Relaxed surfaces of Ba2Bi2O5 (P21/c)

Miller indices refer to the conventional cell with roughly a = 7.4 Å, b = 7.6 Å, c = 6.1 Å, beta = 100.1°. A slab's termination, or an adsorbate's site, needn't be the most stable one. Unless it was free, the lattice is the bulk crystal's, which may come from another functional.

A (100) slab (4 Ba, 4 Bi and 10 O atoms), relaxed in r2SCAN with the first 12 atoms held:
18
Lattice="6.167 0 0 0 7.5428 0 0 0 23.0929" pbc="T T F"
O 2.429 1.745 10.153
O 5.513 2.027 10.153
O 1.163 4.43 10.188
O 4.247 6.884 10.188
Ba 3.976 4.344 10.572
Ba 0.893 6.97 10.572
Ba 3.936 0.573 12.521
Ba 0.852 3.199 12.521
O 0.582 0.659 12.905
O 3.665 3.112 12.905
O 5.483 5.516 12.94
O 2.399 5.798 12.94
O 3.328 3.323 8.252
Bi 1.327 2.99 8.73
Bi 4.123 1.123 8.926
Bi 3.789 4.894 14.167
Bi 0.418 6.761 14.363
O 4.584 7.094 14.841

A (100) slab (4 Ba, 4 Bi and 10 O atoms), relaxed in r2SCAN with the first 9 atoms held:
18
Lattice="6.167 0 0 0 7.5428 0 0 0 23.0929" pbc="T T F"
O 3.328 3.323 7.002
Bi 1.327 2.99 7.48
Bi 4.123 1.123 7.676
O 2.429 1.745 8.903
O 5.513 2.027 8.903
O 1.163 4.43 8.938
O 4.247 6.884 8.938
Ba 3.976 4.344 9.322
Ba 0.893 6.97 9.322
Ba 0.897 3.082 11.143
Ba 3.867 0.605 11.33
O 0.475 0.543 11.622
O 2.408 5.781 11.618
O 3.518 3.116 11.672
O 5.617 5.121 11.898
Bi 3.714 4.841 12.951
Bi 0.427 6.635 13.092
O 4.569 6.973 13.508

A (100) slab with H2O added as an adsorbate (4 Ba, 4 Bi, 2 H and 11 O atoms), relaxed in r2SCAN with the first 9 atoms held:
21
Lattice="6.167 0 0 0 7.5428 0 0 0 23.0929" pbc="T T F"
O 3.328 3.323 7.002
Bi 1.327 2.99 7.48
Bi 4.123 1.123 7.676
O 2.429 1.745 8.903
O 5.513 2.027 8.903
O 1.163 4.43 8.938
O 4.247 6.884 8.938
Ba 3.976 4.344 9.322
Ba 0.893 6.97 9.322
Ba 0.876 3.095 11.248
Ba 3.968 0.506 11.323
O 0.849 0.53 11.629
O 3.926 3.053 11.676
O 5.525 5.56 11.701
O 2.449 5.608 11.781
Bi 4.041 4.638 13
Bi 0.803 6.498 13.006
O 0.255 3.989 13.676
O 4.668 7.17 13.715
H 0.349 3.663 14.575
H 4.608 7.477 14.624

A (100) slab with NH3 added as an adsorbate (4 Ba, 4 Bi, 3 H, 1 N and 10 O atoms), relaxed in r2SCAN with the first 9 atoms held:
22
Lattice="6.167 0 0 0 7.5428 0 0 0 23.0929" pbc="T T F"
O 3.328 3.323 7.002
Bi 1.327 2.99 7.48
Bi 4.123 1.123 7.676
O 2.429 1.745 8.903
O 5.513 2.027 8.903
O 1.163 4.43 8.938
O 4.247 6.884 8.938
Ba 3.976 4.344 9.322
Ba 0.893 6.97 9.322
Ba 0.89 3.103 11.209
Ba 3.889 0.601 11.307
O 0.584 0.555 11.618
O 2.449 5.773 11.617
O 3.567 3.116 11.715
O 5.592 5.242 11.801
Bi 3.773 4.851 12.926
Bi 0.48 6.642 13.07
O 4.666 7.112 13.546
H 5.636 1.81 14.077
N 0.143 2.569 14.205
H 0.98 2.133 14.58
H 5.948 3.144 14.958

A (100) slab (4 Ba, 4 Bi and 10 O atoms), relaxed in HSE06+D4 with the first 9 atoms held:
18
Lattice="6.167 0 0 0 7.5428 0 0 0 23.0929" pbc="T T F"
O 3.328 3.323 7.002
Bi 1.327 2.99 7.48
Bi 4.123 1.123 7.676
O 2.429 1.745 8.903
O 5.513 2.027 8.903
O 1.163 4.43 8.938
O 4.247 6.884 8.938
Ba 3.976 4.344 9.322
Ba 0.893 6.97 9.322
Ba 0.885 3.067 11.116
Ba 3.859 0.621 11.303
O 0.447 0.532 11.588
O 3.469 3.127 11.648
O 2.425 5.812 11.574
O 5.608 5.092 11.89
Bi 3.693 4.853 12.9
Bi 0.398 6.631 13.049
O 4.563 6.978 13.454

A (100) slab with NH3 added as an adsorbate (4 Ba, 4 Bi, 3 H, 1 N and 10 O atoms), relaxed in HSE06+D4 with the first 9 atoms held:
22
Lattice="6.167 0 0 0 7.5428 0 0 0 23.0929" pbc="T T F"
O 3.328 3.323 7.002
Bi 1.327 2.99 7.48
Bi 4.123 1.123 7.676
O 2.429 1.745 8.903
O 5.513 2.027 8.903
O 1.163 4.43 8.938
O 4.247 6.884 8.938
Ba 3.976 4.344 9.322
Ba 0.893 6.97 9.322
Ba 0.885 3.082 11.183
Ba 3.893 0.618 11.283
O 0.543 0.535 11.577
O 2.476 5.807 11.587
O 3.516 3.129 11.696
O 5.594 5.208 11.807
Bi 3.756 4.856 12.884
Bi 0.453 6.642 13.03
O 4.666 7.122 13.506
H 5.619 1.787 14.069
N 0.123 2.55 14.166
H 0.952 2.144 14.585
H 5.909 3.175 14.867
